Relaxed point defects in S2PClCd4 (I-4)

Each is one defect in a periodic cell, named by the atoms that it adds and removes. Nearby atoms may have rearranged, and its site needn't be the most stable one. Unless it was free, the lattice is the bulk crystal's, which may come from another functional.

Na in place of one Cd atom (Cd23Cl6NaP6S12, charge +1), relaxed in r2SCAN+rVV10:
48
Lattice="2.9939 -8.9816 -5.8337 2.9939 8.9816 -5.8337 8.9816 -2.9939 5.8337" pbc="T T T"
Na 6.765 0.529 -9.205
S 6.137 -2.988 -8.857
Cl 9.222 -0.292 -8.634
Cd 4.622 -4.148 -7.226
Cd 7.458 -1.733 -7.079
Cd 4.152 1.309 -6.854
P 6.101 0.104 -6.044
S 3.041 -2.678 -5.87
S 9.081 -3.058 -5.751
P 5.609 -5.659 -5.449
Cd 13.675 -4.786 -4.807
Cd 7.51 1.546 -4.569
Cd 4.57 4.532 -4.598
Cd 10.432 -1.31 -4.455
Cd 4.518 -1.079 -4.464
Cd 7.589 -4.542 -4.387
S 4.129 -5.846 -3.892
Cl 11.992 -3.016 -2.985
Cl 6.089 -2.709 -2.975
S 8.874 0.057 -3.023
S 8.975 5.895 -2.957
Cl 5.938 2.981 -2.908
S 8.96 -5.963 -2.839
S 2.969 0.127 -2.837
Cd 4.58 -4.589 -1.674
Cd 1.584 -1.597 -1.498
Cd 10.285 1.468 -1.491
Cd 7.623 4.464 -1.38
Cd 10.337 -10.737 -1.288
Cd 10.241 -4.393 -1.329
Cd 7.529 -1.168 -1.254
Cd 7.733 -7.51 -1.241
Cd 3.635 1.26 -0.672
P 3.053 -3.203 -0.305
S 6.051 -5.987 -0.125
S 0.146 -0.072 -0.088
P 8.897 -2.811 -0.001
S 11.828 0.071 0.03
P 8.91 2.878 -0.001
P 9.136 -9.058 0.077
S 5.759 0.097 0.09
Cd 10.945 -7.691 0.984
Cd 4.546 -1.872 1.191
Cd 7.447 -4.371 1.259
Cd 7.331 1.614 1.401
Cd 10.408 -1.542 1.478
Cl 8.965 -6.087 2.759
Cl 8.977 0.113 3.054

Na in place of one Cd atom (Cd23Cl6NaP6S12, atomic moments summing to 0.5 μB), relaxed in r2SCAN+rVV10:
48
Lattice="2.9939 -8.9816 -5.8337 2.9939 8.9816 -5.8337 8.9816 -2.9939 5.8337" pbc="T T T"
S 5.967 -3.002 -8.749
Cl 9.172 -0.158 -8.576
Cd 4.46 -4.35 -7.219
Cd 4.696 1.663 -7.232
Cd 7.342 -1.609 -7.126
P 6.053 -5.825 -5.996
P 5.978 0.026 -5.884
S 3.01 2.996 -5.855
S 8.977 -3.03 -5.8
P 12.009 -0.018 -5.805
P 5.971 6.016 -5.817
Cd 13.598 -4.61 -4.597
Cd 4.402 -1.317 -4.558
Cd 10.416 -1.369 -4.502
Cd 7.561 1.349 -4.539
Cd 4.415 4.626 -4.508
Cd 7.542 -4.596 -4.424
Na 4.59 -7.682 -4.234
S 3.098 -5.936 -2.959
S 8.953 -5.988 -2.886
Cl 5.983 -2.956 -2.926
Cl 12.001 -2.995 -2.928
S 2.961 -0.023 -2.933
S 8.969 0 -2.932
Cl 5.948 2.964 -2.9
Cl 11.95 2.956 -2.939
S 8.981 5.935 -2.906
Cd 10.331 -4.491 -1.363
Cd 1.576 -1.468 -1.353
Cd 10.323 -10.597 -1.307
Cd 4.32 -4.539 -1.303
Cd 7.603 -1.393 -1.325
Cd 4.329 1.353 -1.344
Cd 10.327 1.415 -1.329
Cd 7.616 4.526 -1.311
Cd 7.656 -7.395 -1.223
S 5.977 -5.967 0.009
S 11.906 -5.944 0.007
P 8.96 -2.964 -0.001
S 5.953 0.001 0.024
P 8.974 2.965 0.027
Cd 7.427 -4.359 1.328
Cd 10.566 -1.62 1.295
Cd 7.376 1.639 1.342
Cd 10.59 -7.663 1.356
Cd 4.581 -1.68 1.355
Cl 8.96 -0.003 2.906
S 9.005 -2.987 5.766

Na in place of one Cd atom (Cd47Cl12NaP12S24, charge -1), relaxed in r2SCAN+rVV10:
96
Lattice="-8.9816 -8.9816 -5.8337 8.9816 -8.9816 -5.8337 5.9878 -5.9878 11.6675" pbc="T T T"
Na 1.417 -16.796 -9.886
S -0.027 -14.898 -8.736
Cd -1.351 -16.298 -7.165
Cd 1.332 -13.506 -7.186
S 2.975 -14.962 -5.87
P -5.963 -11.957 -5.874
S -3.007 -14.948 -5.793
P 5.966 -12.019 -5.828
P 0.026 -11.927 -5.815
Cd 1.565 -16.616 -4.553
Cd -4.359 -10.639 -4.55
Cd 7.578 -10.612 -4.617
Cd 4.453 -19.308 -4.513
Cd 4.378 -13.355 -4.506
Cd -1.536 -13.32 -4.525
Cd 1.595 -10.571 -4.49
Cd -1.58 -7.345 -4.535
Cd 4.467 -7.332 -4.523
S -2.991 -5.956 -2.966
S 2.994 -17.942 -2.942
Cl 0.013 -14.969 -2.925
Cl 6.004 -14.955 -2.929
S -2.959 -11.981 -2.919
S 3.002 -11.954 -2.904
S 8.987 -11.938 -2.947
Cl 6 -8.977 -2.93
Cl 0.008 -8.948 -2.905
S 3.021 -5.989 -2.931
Cl -5.754 -9.198 -2.731
Cd 7.634 -13.37 -1.358
Cd 1.637 -19.356 -1.338
Cd 4.375 -16.541 -1.333
Cd -4.337 -13.375 -1.32
Cd 1.632 -13.375 -1.317
Cd 10.354 -10.592 -1.286
Cd -1.642 -10.525 -1.32
Cd 4.388 -10.519 -1.333
Cd -4.286 -7.352 -1.314
Cd 1.649 -7.378 -1.317
Cd -1.638 -4.565 -1.35
Cd 4.379 -4.559 -1.343
P 8.959 -8.967 -0.052
P 3.011 -20.933 -0.041
S 6.02 -17.965 -0.049
S 0.008 -17.945 0.003
P -2.989 -14.961 0.002
P 3.009 -14.96 -0.024
P 8.972 -14.956 -0.025
S -0.005 -11.961 0.003
S 5.996 -11.97 -0.004
S 11.99 -11.991 0.043
P 2.998 -8.97 -0.005
P -2.953 -8.936 0.026
S 0.018 -5.959 0.004
Cd 4.621 -19.618 1.285
Cd 1.451 -16.307 1.332
Cd 7.419 -16.344 1.303
Cd -1.414 -13.614 1.341
Cd 4.565 -13.606 1.328
Cd 10.543 -13.635 1.333
Cd 1.436 -10.34 1.323
Cd 7.407 -10.316 1.309
Cd 4.551 -7.614 1.34
Cd 1.447 -4.305 1.305
Cd -1.358 -7.616 1.356
Cl 2.999 -17.947 2.912
Cl 8.976 -17.924 2.906
S 5.999 -14.974 2.901
S 11.963 -14.985 2.922
S 0.042 -14.936 2.923
Cl -2.98 -11.967 2.877
Cl 3.012 -11.956 2.908
Cl 8.973 -11.962 2.9
S 0.039 -8.996 2.947
S 5.99 -8.972 2.921
Cl 3.002 -5.956 2.921
Cd -1.355 -16.367 4.485
Cd 4.63 -16.382 4.508
Cd 10.618 -16.431 4.502
Cd 7.363 -13.564 4.502
Cd 13.36 -13.542 4.491
Cd 4.638 -10.412 4.508
Cd 1.384 -7.549 4.529
Cd 7.352 -7.546 4.511
Cd 1.273 -13.442 4.596
Cd -1.249 -10.469 4.569
S 9.014 -14.955 5.835
S 2.988 -14.943 5.795
P 6.003 -11.989 5.819
S 3.015 -8.981 5.834
P -0.184 -12.102 6.032
Cd 1.532 -10.674 7.011
Cd 7.575 -10.627 7.141
Cd 4.425 -7.338 7.169
Cl 5.996 -9.011 8.724
S 5.971 -6.014 11.57
